Relaxed structures from a DFT study of these cases:
- a 2-atom W cluster on bare tetragonal W2N(001), of the β-Mo2N type
- a single W adatom on bare tetragonal W2N(001), of the β-Mo2N type
- a 3-atom W cluster on bare tetragonal W2N(001), of the β-Mo2N type
- a 4-atom W cluster on bare tetragonal W2N(001), of the β-Mo2N type
- a 5-atom W cluster on bare tetragonal W2N(001), of the β-Mo2N type
- a 6-atom W cluster on bare tetragonal W2N(001), of the β-Mo2N type

They can include metastable forms and reference structures, such as a clean host or a free molecule. Learned potentials proposed many of the starting structures, and made any amorphous part.

A slab (N32W65), relaxed in PBEsol with the first 48 atoms held:
97
Lattice="12.1025 0 0 0 12.1025 0 0 0 24.8" pbc="T T F"
W 3.026 0 2
W 9.077 0 2
W 0 3.026 2
W 6.051 3.026 2
W 3.026 6.051 2
W 9.077 6.051 2
W 0 9.077 2
W 6.051 9.077 2
N 4.538 1.513 2.143
N 10.59 1.513 2.143
N 1.513 4.538 2.143
N 7.564 4.538 2.143
N 4.538 7.564 2.143
N 10.59 7.564 2.143
N 1.513 10.59 2.143
N 7.564 10.59 2.143
W 0 0 2.286
W 6.051 0 2.286
W 3.026 3.026 2.286
W 9.077 3.026 2.286
W 0 6.051 2.286
W 6.051 6.051 2.286
W 3.026 9.077 2.286
W 9.077 9.077 2.286
W 1.513 1.513 3.96
W 7.564 1.513 3.96
W 4.538 4.538 3.96
W 10.59 4.538 3.96
W 1.513 7.564 3.96
W 7.564 7.564 3.96
W 4.538 10.59 3.96
W 10.59 10.59 3.96
N 3.026 0 4.103
N 9.077 0 4.103
N 0 3.026 4.103
N 6.051 3.026 4.103
N 3.026 6.051 4.103
N 9.077 6.051 4.103
N 0 9.077 4.103
N 6.051 9.077 4.103
W 4.538 1.513 4.246
W 10.59 1.513 4.246
W 1.513 4.538 4.246
W 7.564 4.538 4.246
W 4.538 7.564 4.246
W 10.59 7.564 4.246
W 1.513 10.59 4.246
W 7.564 10.59 4.246
W 0.016 -0.001 6.101
N 1.515 1.51 6.064
N 7.567 1.516 6.061
W 3.025 3.009 6.104
W 9.077 3.042 6.105
N 4.535 4.535 6.061
N 10.587 4.541 6.064
W 6.044 6.055 6.133
W 12.086 6.052 6.1
N 1.509 7.561 6.061
N 7.555 7.572 6.068
W 3.029 9.07 6.134
W 9.073 9.083 6.134
N 4.547 10.581 6.068
N 10.593 10.592 6.061
W 6.058 12.098 6.133
W -0.001 3.025 6.312
W 6.051 3.025 6.313
W 3.057 6.083 6.309
W 9.06 6.067 6.324
W 0 9.077 6.313
W 6.051 9.077 6.332
W 3.043 12.086 6.324
W 9.045 12.07 6.309
W 4.557 1.516 7.973
W 7.545 4.535 7.973
W 4.53 7.554 7.976
W 10.595 7.579 7.972
W 1.507 10.575 7.973
W 7.573 10.6 7.977
W 7.54 1.484 8.06
W 10.61 1.525 8.062
W 1.472 1.564 8.12
W 1.493 4.526 8.059
W 10.629 4.486 8.119
W 4.564 4.568 8.06
W 7.582 7.547 8.063
W 1.545 7.593 8.06
W 4.521 10.607 8.063
W 10.557 10.561 8.06
N 3.113 3.015 8.245
N 8.99 3.036 8.247
N 12.092 6.136 8.238
N 0.01 12.017 8.24
N 6.051 6.078 8.346
N 3.053 9.08 8.347
N 9.05 9.074 8.347
N 6.051 12.076 8.346
W 0.001 3.026 9.566

A slab (N32W65), relaxed in PBEsol with the first 48 atoms held:
97
Lattice="12.1025 0 0 0 12.1025 0 0 0 24.8" pbc="T T F"
W 3.026 0 2
W 9.077 0 2
W 0 3.026 2
W 6.051 3.026 2
W 3.026 6.051 2
W 9.077 6.051 2
W 0 9.077 2
W 6.051 9.077 2
N 4.538 1.513 2.143
N 10.59 1.513 2.143
N 1.513 4.538 2.143
N 7.564 4.538 2.143
N 4.538 7.564 2.143
N 10.59 7.564 2.143
N 1.513 10.59 2.143
N 7.564 10.59 2.143
W 0 0 2.286
W 6.051 0 2.286
W 3.026 3.026 2.286
W 9.077 3.026 2.286
W 0 6.051 2.286
W 6.051 6.051 2.286
W 3.026 9.077 2.286
W 9.077 9.077 2.286
W 1.513 1.513 3.96
W 7.564 1.513 3.96
W 4.538 4.538 3.96
W 10.59 4.538 3.96
W 1.513 7.564 3.96
W 7.564 7.564 3.96
W 4.538 10.59 3.96
W 10.59 10.59 3.96
N 3.026 0 4.103
N 9.077 0 4.103
N 0 3.026 4.103
N 6.051 3.026 4.103
N 3.026 6.051 4.103
N 9.077 6.051 4.103
N 0 9.077 4.103
N 6.051 9.077 4.103
W 4.538 1.513 4.246
W 10.59 1.513 4.246
W 1.513 4.538 4.246
W 7.564 4.538 4.246
W 4.538 7.564 4.246
W 10.59 7.564 4.246
W 1.513 10.59 4.246
W 7.564 10.59 4.246
W 12.098 0.008 6.135
N 1.516 1.515 6.06
N 7.573 1.504 6.068
W 3.042 3.023 6.1
W 9.085 3.02 6.134
N 4.543 4.533 6.065
N 10.592 4.542 6.061
W 6.053 6.034 6.105
W 12.101 6.069 6.104
N 1.508 7.57 6.064
N 7.562 7.561 6.061
W 3.009 9.079 6.1
W 9.069 9.082 6.133
N 4.535 10.588 6.06
N 10.581 10.598 6.068
W 6.056 12.094 6.135
W 3.026 0 6.315
W 9.077 0 6.332
W 6.066 3.011 6.327
W 12.07 2.993 6.309
W 3.026 6.051 6.299
W 9.077 6.051 6.315
W 6.084 9.11 6.308
W 12.087 9.091 6.327
W 4.534 1.5 7.973
W 10.6 1.525 7.976
W 7.582 4.54 7.973
W 10.573 7.563 7.973
W 1.517 10.603 7.973
W 7.554 10.578 7.976
W 1.478 1.484 8.06
W 7.545 1.531 8.062
W 10.566 4.508 8.06
W 1.544 4.561 8.064
W 4.481 4.61 8.125
W 1.572 7.494 8.125
W 4.508 7.542 8.064
W 7.587 7.594 8.06
W 4.572 10.618 8.06
W 10.609 10.571 8.062
N 3.037 2.943 8.237
N 6.137 6.039 8.246
N 12.017 6.064 8.245
N 3.014 9.16 8.238
N 6.078 0.002 8.348
N 9.077 2.999 8.347
N 9.077 9.103 8.346
N 12.076 12.1 8.348
W 3.025 6.051 9.607

A slab (N32W65), relaxed in PBEsol with the first 48 atoms held:
97
Lattice="12.1025 0 0 0 12.1025 0 0 0 24.8" pbc="T T F"
W 3.026 0 2
W 9.077 0 2
W 0 3.026 2
W 6.051 3.026 2
W 3.026 6.051 2
W 9.077 6.051 2
W 0 9.077 2
W 6.051 9.077 2
N 4.538 1.513 2.143
N 10.59 1.513 2.143
N 1.513 4.538 2.143
N 7.564 4.538 2.143
N 4.538 7.564 2.143
N 10.59 7.564 2.143
N 1.513 10.59 2.143
N 7.564 10.59 2.143
W 0 0 2.286
W 6.051 0 2.286
W 3.026 3.026 2.286
W 9.077 3.026 2.286
W 0 6.051 2.286
W 6.051 6.051 2.286
W 3.026 9.077 2.286
W 9.077 9.077 2.286
W 1.513 1.513 3.96
W 7.564 1.513 3.96
W 4.538 4.538 3.96
W 10.59 4.538 3.96
W 1.513 7.564 3.96
W 7.564 7.564 3.96
W 4.538 10.59 3.96
W 10.59 10.59 3.96
N 3.026 0 4.103
N 9.077 0 4.103
N 0 3.026 4.103
N 6.051 3.026 4.103
N 3.026 6.051 4.103
N 9.077 6.051 4.103
N 0 9.077 4.103
N 6.051 9.077 4.103
W 4.538 1.513 4.246
W 10.59 1.513 4.246
W 1.513 4.538 4.246
W 7.564 4.538 4.246
W 4.538 7.564 4.246
W 10.59 7.564 4.246
W 1.513 10.59 4.246
W 7.564 10.59 4.246
N 1.496 1.511 6.086
N 7.562 1.512 6.058
W 9.075 3.019 6.128
N 4.503 4.514 6.081
N 10.595 4.551 6.061
W 6.066 6.07 6.109
W 12.09 6.084 6.109
N 1.518 7.57 6.062
N 7.563 7.565 6.065
W 3.024 9.081 6.126
W 9.089 9.08 6.125
N 4.54 10.593 6.057
N 10.587 10.584 6.063
W 6.099 12.041 6.069
W 12.094 12.097 6.118
W 9.072 0 6.32
W 2.983 3.04 6.263
W 12.058 3.014 6.319
W 6.063 3.079 6.315
W 3.056 6.053 6.331
W 9.089 6.067 6.316
W 0.007 9.079 6.329
W 6.069 9.092 6.32
W 2.975 12.092 6.331
W 4.585 1.481 7.957
W 10.552 1.498 7.964
W 1.442 4.471 8.025
W 7.571 4.556 7.962
W 4.536 7.589 7.964
W 10.589 7.561 7.974
W 1.515 10.579 7.977
W 7.565 10.597 7.978
W 1.416 1.514 8.14
W 7.545 1.529 8.054
W 10.55 4.557 8.055
W 4.664 4.656 8.115
W 1.512 7.54 8.059
W 7.599 7.6 8.064
W 4.537 10.597 8.055
W 10.572 10.586 8.062
N 9.065 3.025 8.324
N 6.121 6.147 8.343
N 12.077 6.063 8.315
N 3.02 9.077 8.327
N 9.093 9.087 8.335
N 6.09 12.061 8.294
N 12.074 12.077 8.313
N 1.566 3.052 9.423
W 3.477 2.967 9.575

A slab (N32W65, net moment 1.2 μB), relaxed in r2SCAN+rVV10 with the first 48 atoms held:
97
Lattice="12.1025 0 0 0 12.1025 0 0 0 24.8" pbc="T T F"
W 3.026 0 2
W 9.077 0 2
W 0 3.026 2
W 6.051 3.026 2
W 3.026 6.051 2
W 9.077 6.051 2
W 0 9.077 2
W 6.051 9.077 2
N 4.538 1.513 2.143
N 10.59 1.513 2.143
N 1.513 4.538 2.143
N 7.564 4.538 2.143
N 4.538 7.564 2.143
N 10.59 7.564 2.143
N 1.513 10.59 2.143
N 7.564 10.59 2.143
W 0 0 2.286
W 6.051 0 2.286
W 3.026 3.026 2.286
W 9.077 3.026 2.286
W 0 6.051 2.286
W 6.051 6.051 2.286
W 3.026 9.077 2.286
W 9.077 9.077 2.286
W 1.513 1.513 3.96
W 7.564 1.513 3.96
W 4.538 4.538 3.96
W 10.59 4.538 3.96
W 1.513 7.564 3.96
W 7.564 7.564 3.96
W 4.538 10.59 3.96
W 10.59 10.59 3.96
N 3.026 0 4.103
N 9.077 0 4.103
N 0 3.026 4.103
N 6.051 3.026 4.103
N 3.026 6.051 4.103
N 9.077 6.051 4.103
N 0 9.077 4.103
N 6.051 9.077 4.103
W 4.538 1.513 4.246
W 10.59 1.513 4.246
W 1.513 4.538 4.246
W 7.564 4.538 4.246
W 4.538 7.564 4.246
W 10.59 7.564 4.246
W 1.513 10.59 4.246
W 7.564 10.59 4.246
N 1.521 1.502 6.07
N 7.57 1.52 6.066
W 3.026 3.003 6.093
W 9.077 3.047 6.093
N 4.533 4.531 6.066
N 10.581 4.549 6.07
W 6.042 6.055 6.141
W 12.082 6.053 6.084
N 1.506 7.558 6.065
N 7.555 7.574 6.076
W 3.029 9.067 6.144
W 9.073 9.087 6.144
N 4.548 10.579 6.076
N 10.597 10.595 6.065
W 0.02 12.101 6.083
W 6.061 12.098 6.141
W 0 3.025 6.318
W 6.051 3.026 6.33
W 3.071 6.097 6.324
W 9.058 6.068 6.346
W 0 9.077 6.33
W 3.045 12.085 6.346
W 9.031 12.056 6.324
W 6.051 9.077 6.353
W 4.555 1.523 7.975
W 7.548 4.528 7.975
W 4.529 7.552 7.982
W 10.604 7.574 7.974
W 1.498 10.58 7.974
W 7.574 10.602 7.983
W 7.532 1.469 8.072
W 10.623 1.533 8.074
W 1.445 1.602 8.144
W 10.659 4.45 8.144
W 1.48 4.519 8.073
W 4.57 4.582 8.072
W 7.589 7.539 8.078
W 1.563 7.604 8.073
W 10.539 10.549 8.073
W 4.513 10.614 8.078
N 3.114 3.015 8.242
N 8.989 3.036 8.241
N 12.092 6.135 8.225
N 0.01 12.02 8.225
N 6.056 6.083 8.38
N 3.059 9.087 8.382
N 9.043 9.067 8.382
N 6.046 12.071 8.38
W 0 3.026 9.645

A slab (N32W65), relaxed in RPBE with the first 48 atoms held:
97
Lattice="12.1025 0 0 0 12.1025 0 0 0 24.8" pbc="T T F"
W 3.026 0 2
W 9.077 0 2
W 0 3.026 2
W 6.051 3.026 2
W 3.026 6.051 2
W 9.077 6.051 2
W 0 9.077 2
W 6.051 9.077 2
N 4.538 1.513 2.143
N 10.59 1.513 2.143
N 1.513 4.538 2.143
N 7.564 4.538 2.143
N 4.538 7.564 2.143
N 10.59 7.564 2.143
N 1.513 10.59 2.143
N 7.564 10.59 2.143
W 0 0 2.286
W 6.051 0 2.286
W 3.026 3.026 2.286
W 9.077 3.026 2.286
W 0 6.051 2.286
W 6.051 6.051 2.286
W 3.026 9.077 2.286
W 9.077 9.077 2.286
W 1.513 1.513 3.96
W 7.564 1.513 3.96
W 4.538 4.538 3.96
W 10.59 4.538 3.96
W 1.513 7.564 3.96
W 7.564 7.564 3.96
W 4.538 10.59 3.96
W 10.59 10.59 3.96
N 3.026 0 4.103
N 9.077 0 4.103
N 0 3.026 4.103
N 6.051 3.026 4.103
N 3.026 6.051 4.103
N 9.077 6.051 4.103
N 0 9.077 4.103
N 6.051 9.077 4.103
W 4.538 1.513 4.246
W 10.59 1.513 4.246
W 1.513 4.538 4.246
W 7.564 4.538 4.246
W 4.538 7.564 4.246
W 10.59 7.564 4.246
W 1.513 10.59 4.246
W 7.564 10.59 4.246
N 1.522 1.504 6.126
N 7.566 1.519 6.124
N 4.536 4.532 6.124
N 10.581 4.547 6.125
N 1.507 7.562 6.123
N 7.557 7.571 6.131
N 4.545 10.583 6.132
N 10.596 10.592 6.123
W 0.022 0.002 6.185
W 6.057 -0.001 6.209
W 3.023 3.003 6.187
W 9.079 3.048 6.186
W 12.08 6.049 6.185
W 6.046 6.052 6.209
W 3.026 9.072 6.21
W 9.076 9.082 6.209
W 0 3.026 6.366
W 6.051 3.026 6.403
W 3.058 6.084 6.387
W 9.061 6.067 6.419
W 0 9.077 6.403
W 6.051 9.077 6.419
W 3.042 12.086 6.419
W 9.045 12.07 6.387
W 4.553 1.514 8.089
W 7.549 4.537 8.089
W 4.522 7.547 8.087
W 10.592 7.578 8.089
W 1.51 10.576 8.089
W 7.58 10.607 8.087
W 7.543 1.471 8.164
W 1.419 1.611 8.25
W 10.638 1.558 8.206
W 10.684 4.44 8.25
W 1.465 4.494 8.205
W 4.559 4.58 8.164
W 7.582 7.546 8.169
W 1.556 7.586 8.164
W 4.521 10.607 8.169
W 10.547 10.568 8.164
N 3.114 3.011 8.391
N 8.988 3.04 8.39
N 12.089 6.139 8.387
N 0.014 12.015 8.387
N 6.05 6.082 8.509
N 3.056 9.077 8.509
N 9.046 9.077 8.509
N 6.052 12.072 8.509
W 0 3.026 9.864

A slab (N32W66, net moment 0.8 μB), relaxed in PBEsol with the first 48 atoms held:
98
Lattice="12.1025 0 0 0 12.1025 0 0 0 24.8" pbc="T T F"
W 3.026 0 2
W 9.077 0 2
W 0 3.026 2
W 6.051 3.026 2
W 3.026 6.051 2
W 9.077 6.051 2
W 0 9.077 2
W 6.051 9.077 2
N 4.538 1.513 2.143
N 10.59 1.513 2.143
N 1.513 4.538 2.143
N 7.564 4.538 2.143
N 4.538 7.564 2.143
N 10.59 7.564 2.143
N 1.513 10.59 2.143
N 7.564 10.59 2.143
W 0 0 2.286
W 6.051 0 2.286
W 3.026 3.026 2.286
W 9.077 3.026 2.286
W 0 6.051 2.286
W 6.051 6.051 2.286
W 3.026 9.077 2.286
W 9.077 9.077 2.286
W 1.513 1.513 3.96
W 7.564 1.513 3.96
W 4.538 4.538 3.96
W 10.59 4.538 3.96
W 1.513 7.564 3.96
W 7.564 7.564 3.96
W 4.538 10.59 3.96
W 10.59 10.59 3.96
N 3.026 0 4.103
N 9.077 0 4.103
N 0 3.026 4.103
N 6.051 3.026 4.103
N 3.026 6.051 4.103
N 9.077 6.051 4.103
N 0 9.077 4.103
N 6.051 9.077 4.103
W 4.538 1.513 4.246
W 10.59 1.513 4.246
W 1.513 4.538 4.246
W 7.564 4.538 4.246
W 4.538 7.564 4.246
W 10.59 7.564 4.246
W 1.513 10.59 4.246
W 7.564 10.59 4.246
N 7.568 1.512 6.048
W 0.005 0.008 6.098
N 1.514 1.515 6.098
W 3.024 2.996 6.138
W 9.07 3.039 6.132
N 4.515 4.536 6.087
N 10.57 4.562 6.059
W 6.034 6.04 6.146
W 12.059 6.103 6.119
N 1.51 7.573 6.059
N 7.563 7.559 6.063
W 3.061 9.073 6.124
W 9.084 9.068 6.119
N 4.534 10.594 6.054
N 10.594 10.594 6.053
W 6.1 12.023 6.066
W 6.098 3.082 6.303
W 12.071 3.068 6.3
W 3.058 6.101 6.322
W 9.061 6.053 6.325
W 6.061 9.042 6.321
W 12.077 9.071 6.305
W 9.079 12.095 6.295
W 3.03 0.028 6.364
W 1.384 4.67 7.943
W 7.633 1.53 8.043
W 10.592 1.525 7.966
W 7.54 4.534 7.987
W 4.531 7.547 8.001
W 10.569 7.598 7.977
W 7.613 10.566 7.968
W 10.542 10.577 8.05
W 4.804 1.425 8.058
W 4.609 4.541 8.123
W 10.59 4.533 8.054
W 1.49 7.59 8.054
W 7.542 7.563 8.06
W 1.508 10.616 8.052
W 4.505 10.606 8.107
W 1.376 1.534 8.173
N 2.785 3.273 8.177
N 9.081 3.054 8.332
N 3.042 9.023 8.277
N 9.063 9.049 8.347
N 6.2 12.01 8.264
N 11.993 12.08 8.254
N 6.072 6.062 8.374
N 12.011 6.149 8.359
W 2.962 0.097 9.553
W 3.52 2.501 9.835

A slab (N32W66), relaxed in PBEsol with the first 48 atoms held:
98
Lattice="12.1025 0 0 0 12.1025 0 0 0 24.8" pbc="T T F"
W 3.026 0 2
W 9.077 0 2
W 0 3.026 2
W 6.051 3.026 2
W 3.026 6.051 2
W 9.077 6.051 2
W 0 9.077 2
W 6.051 9.077 2
N 4.538 1.513 2.143
N 10.59 1.513 2.143
N 1.513 4.538 2.143
N 7.564 4.538 2.143
N 4.538 7.564 2.143
N 10.59 7.564 2.143
N 1.513 10.59 2.143
N 7.564 10.59 2.143
W 0 0 2.286
W 6.051 0 2.286
W 3.026 3.026 2.286
W 9.077 3.026 2.286
W 0 6.051 2.286
W 6.051 6.051 2.286
W 3.026 9.077 2.286
W 9.077 9.077 2.286
W 1.513 1.513 3.96
W 7.564 1.513 3.96
W 4.538 4.538 3.96
W 10.59 4.538 3.96
W 1.513 7.564 3.96
W 7.564 7.564 3.96
W 4.538 10.59 3.96
W 10.59 10.59 3.96
N 3.026 0 4.103
N 9.077 0 4.103
N 0 3.026 4.103
N 6.051 3.026 4.103
N 3.026 6.051 4.103
N 9.077 6.051 4.103
N 0 9.077 4.103
N 6.051 9.077 4.103
W 4.538 1.513 4.246
W 10.59 1.513 4.246
W 1.513 4.538 4.246
W 7.564 4.538 4.246
W 4.538 7.564 4.246
W 10.59 7.564 4.246
W 1.513 10.59 4.246
W 7.564 10.59 4.246
N 1.518 1.521 6.048
W 6.063 0.014 6.082
W 12.081 0.05 6.082
N 7.566 1.512 6.062
W 3.008 3.018 6.098
W 9.076 3.034 6.128
N 4.538 4.535 6.06
N 10.587 4.538 6.07
W 6.059 6.038 6.139
N 7.571 7.549 6.068
N 1.507 7.554 6.071
W 2.988 9.08 6.064
W 9.081 9.06 6.13
N 4.537 10.559 6.096
N 10.597 10.587 6.058
W -0.001 6.061 6.15
W 9.096 0 6.313
W 12.093 3.026 6.325
W 6.087 3.058 6.311
W 3.004 6.014 6.318
W 9.077 6.045 6.332
W 12.047 9.006 6.3
W 6.072 9.074 6.321
W 3.058 12.096 6.303
W 10.564 1.512 7.98
W 1.538 4.512 7.985
W 7.57 4.523 7.982
W 4.549 7.562 7.978
W 10.584 7.564 7.988
W 7.591 10.577 7.96
W 1.495 1.309 8.119
W 4.509 1.507 8.052
W 7.611 1.534 8.059
W 10.604 4.508 8.067
W 4.58 4.577 8.059
W 1.432 7.464 8.089
W 7.548 7.571 8.064
N 3.016 8.924 8.122
W 10.605 10.545 8.052
W 1.516 10.578 8.078
N 3.015 3.062 8.238
W 4.692 10.72 8.156
N 6.178 0.044 8.269
N 9.081 9.055 8.339
N 12.003 12.084 8.28
N 9.084 3.044 8.35
N 6.092 6.037 8.356
N 12.052 5.996 8.383
W 3.09 0.171 9.819
W 3.05 9.874 9.955

A slab (N32W66), relaxed in PBEsol with the first 48 atoms held:
98
Lattice="12.1025 0 0 0 12.1025 0 0 0 24.8" pbc="T T F"
W 3.026 0 2
W 9.077 0 2
W 0 3.026 2
W 6.051 3.026 2
W 3.026 6.051 2
W 9.077 6.051 2
W 0 9.077 2
W 6.051 9.077 2
N 4.538 1.513 2.143
N 10.59 1.513 2.143
N 1.513 4.538 2.143
N 7.564 4.538 2.143
N 4.538 7.564 2.143
N 10.59 7.564 2.143
N 1.513 10.59 2.143
N 7.564 10.59 2.143
W 0 0 2.286
W 6.051 0 2.286
W 3.026 3.026 2.286
W 9.077 3.026 2.286
W 0 6.051 2.286
W 6.051 6.051 2.286
W 3.026 9.077 2.286
W 9.077 9.077 2.286
W 1.513 1.513 3.96
W 7.564 1.513 3.96
W 4.538 4.538 3.96
W 10.59 4.538 3.96
W 1.513 7.564 3.96
W 7.564 7.564 3.96
W 4.538 10.59 3.96
W 10.59 10.59 3.96
N 3.026 0 4.103
N 9.077 0 4.103
N 0 3.026 4.103
N 6.051 3.026 4.103
N 3.026 6.051 4.103
N 9.077 6.051 4.103
N 0 9.077 4.103
N 6.051 9.077 4.103
W 4.538 1.513 4.246
W 10.59 1.513 4.246
W 1.513 4.538 4.246
W 7.564 4.538 4.246
W 4.538 7.564 4.246
W 10.59 7.564 4.246
W 1.513 10.59 4.246
W 7.564 10.59 4.246
W 6.023 0.014 6.045
N 4.544 4.538 6.046
N 1.52 1.506 6.056
N 7.562 1.488 6.106
W 9.083 3.04 6.087
W 3.007 3.082 6.076
N 10.594 4.535 6.061
W 6.025 6.042 6.11
W 12.1 6.061 6.126
N 1.514 7.562 6.07
N 7.564 7.558 6.062
W 9.086 9.058 6.137
N 4.538 10.579 6.072
N 10.601 10.571 6.067
W 0.007 12.086 6.131
W 3.03 9.084 6.153
W 0.023 3.026 6.308
W 6.084 3.021 6.334
W 3.017 6.056 6.326
W 9.111 6.073 6.311
W 6.022 9.03 6.319
W 12.101 9.066 6.331
W 2.968 12.027 6.297
W 9.093 12.079 6.312
W 10.619 1.498 7.958
W 1.48 4.534 7.978
W 7.553 4.537 8.048
W 4.554 7.543 7.991
W 10.594 7.547 7.983
W 1.507 10.587 7.989
W 7.583 10.583 7.973
W 1.53 1.474 8.05
W 4.476 1.492 8.078
W 4.541 4.389 8.119
W 10.644 4.549 8.058
W 1.528 7.54 8.067
W 7.599 7.577 8.059
W 4.464 10.506 8.091
W 10.574 10.589 8.062
N 6.061 11.97 8.084
W 7.771 1.58 8.163
N 2.934 3.034 8.26
N 9.204 3.07 8.273
N 0.008 6.072 8.347
N 6.035 6.085 8.258
N 0.005 12.081 8.334
N 2.982 9.03 8.386
N 9.11 9.051 8.35
W 6.115 3.093 9.733
W 6.026 0.711 9.932

A slab (N32W66, net moment 0.6 μB), relaxed in PBEsol with the first 48 atoms held:
98
Lattice="12.1025 0 0 0 12.1025 0 0 0 24.8" pbc="T T F"
W 3.026 0 2
W 9.077 0 2
W 0 3.026 2
W 6.051 3.026 2
W 3.026 6.051 2
W 9.077 6.051 2
W 0 9.077 2
W 6.051 9.077 2
N 4.538 1.513 2.143
N 10.59 1.513 2.143
N 1.513 4.538 2.143
N 7.564 4.538 2.143
N 4.538 7.564 2.143
N 10.59 7.564 2.143
N 1.513 10.59 2.143
N 7.564 10.59 2.143
W 0 0 2.286
W 6.051 0 2.286
W 3.026 3.026 2.286
W 9.077 3.026 2.286
W 0 6.051 2.286
W 6.051 6.051 2.286
W 3.026 9.077 2.286
W 9.077 9.077 2.286
W 1.513 1.513 3.96
W 7.564 1.513 3.96
W 4.538 4.538 3.96
W 10.59 4.538 3.96
W 1.513 7.564 3.96
W 7.564 7.564 3.96
W 4.538 10.59 3.96
W 10.59 10.59 3.96
N 3.026 0 4.103
N 9.077 0 4.103
N 0 3.026 4.103
N 6.051 3.026 4.103
N 3.026 6.051 4.103
N 9.077 6.051 4.103
N 0 9.077 4.103
N 6.051 9.077 4.103
W 4.538 1.513 4.246
W 10.59 1.513 4.246
W 1.513 4.538 4.246
W 7.564 4.538 4.246
W 4.538 7.564 4.246
W 10.59 7.564 4.246
W 1.513 10.59 4.246
W 7.564 10.59 4.246
W 3.04 9.078 5.982
W 12.045 0.004 6.093
N 1.508 1.503 6.053
N 7.558 1.512 6.066
W 3.044 3.018 6.119
W 9.052 3.029 6.104
N 4.55 4.529 6.06
N 10.58 4.537 6.066
W 6.069 6.045 6.107
W 12.063 6.043 6.124
N 1.529 7.585 6.139
N 7.561 7.57 6.056
W 9.081 9.109 6.111
N 4.547 10.595 6.079
N 10.595 10.571 6.05
W 6.066 12.099 6.149
W 9.08 0.023 6.326
W 3.117 0.078 6.288
W 12.055 2.97 6.293
W 6.064 3.054 6.329
W 3.038 6.044 6.302
W 9.033 6.016 6.321
W 6.106 9.137 6.306
W 12.101 9.036 6.403
W 1.499 4.393 7.95
W 1.542 1.491 8.046
W 4.531 1.532 7.977
W 10.581 1.537 7.98
W 7.551 4.558 7.985
W 4.474 7.597 8.011
N 3.203 9.337 7.986
W 7.579 10.59 7.994
W 7.591 1.536 8.06
W 10.536 4.452 8.058
W 4.514 4.604 8.053
W 7.525 7.56 8.053
W 10.554 7.583 8.068
W 10.651 10.57 8.112
W 1.576 10.667 8.068
W 4.714 10.752 8.103
W 1.38 7.104 8.196
N 12.054 0.102 8.254
N 3.063 3.013 8.33
N 6.045 6.058 8.322
N 9.026 9.093 8.264
N 6.154 0.116 8.41
N 9.031 3.024 8.351
N 11.972 5.809 8.369
W 0.206 9.084 9.474
W 2.672 8.605 9.737

A slab (N32W66, net moment 0.9 μB), relaxed in PBEsol with the first 48 atoms held:
98
Lattice="12.1025 0 0 0 12.1025 0 0 0 24.8" pbc="T T F"
W 3.026 0 2
W 9.077 0 2
W 0 3.026 2
W 6.051 3.026 2
W 3.026 6.051 2
W 9.077 6.051 2
W 0 9.077 2
W 6.051 9.077 2
N 4.538 1.513 2.143
N 10.59 1.513 2.143
N 1.513 4.538 2.143
N 7.564 4.538 2.143
N 4.538 7.564 2.143
N 10.59 7.564 2.143
N 1.513 10.59 2.143
N 7.564 10.59 2.143
W 0 0 2.286
W 6.051 0 2.286
W 3.026 3.026 2.286
W 9.077 3.026 2.286
W 0 6.051 2.286
W 6.051 6.051 2.286
W 3.026 9.077 2.286
W 9.077 9.077 2.286
W 1.513 1.513 3.96
W 7.564 1.513 3.96
W 4.538 4.538 3.96
W 10.59 4.538 3.96
W 1.513 7.564 3.96
W 7.564 7.564 3.96
W 4.538 10.59 3.96
W 10.59 10.59 3.96
N 3.026 0 4.103
N 9.077 0 4.103
N 0 3.026 4.103
N 6.051 3.026 4.103
N 3.026 6.051 4.103
N 9.077 6.051 4.103
N 0 9.077 4.103
N 6.051 9.077 4.103
W 4.538 1.513 4.246
W 10.59 1.513 4.246
W 1.513 4.538 4.246
W 7.564 4.538 4.246
W 4.538 7.564 4.246
W 10.59 7.564 4.246
W 1.513 10.59 4.246
W 7.564 10.59 4.246
N 7.57 1.514 6.05
W 0.006 0.007 6.089
N 1.514 1.515 6.1
W 3.028 2.994 6.136
W 9.074 3.039 6.132
N 4.516 4.537 6.09
N 10.571 4.563 6.061
W 6.034 6.04 6.144
W 12.062 6.1 6.116
N 1.512 7.573 6.061
N 7.564 7.558 6.064
W 3.058 9.076 6.123
W 9.084 9.07 6.115
N 4.537 10.593 6.057
N 10.592 10.594 6.054
W 6.099 12.023 6.063
W 6.097 3.079 6.305
W 12.07 3.066 6.304
W 3.056 6.099 6.324
W 9.06 6.05 6.326
W 6.061 9.041 6.325
W 12.077 9.072 6.306
W 9.079 12.097 6.297
W 3.028 0.025 6.367
W 1.384 4.668 7.939
W 7.633 1.533 8.044
W 10.594 1.524 7.965
W 7.538 4.532 7.985
W 4.531 7.546 7.999
W 10.569 7.598 7.971
W 7.612 10.568 7.965
W 10.541 10.573 8.05
W 4.798 1.421 8.056
W 4.611 4.544 8.127
W 10.589 4.533 8.056
W 1.49 7.589 8.056
W 7.543 7.563 8.061
W 1.506 10.621 8.051
W 4.503 10.598 8.11
W 1.385 1.536 8.177
N 2.788 3.278 8.178
N 11.993 12.082 8.245
N 9.082 3.055 8.335
N 3.04 9.021 8.28
N 9.062 9.049 8.349
N 6.201 12.012 8.264
N 6.073 6.064 8.379
N 12.01 6.149 8.359
W 2.967 0.092 9.562
W 3.519 2.493 9.838
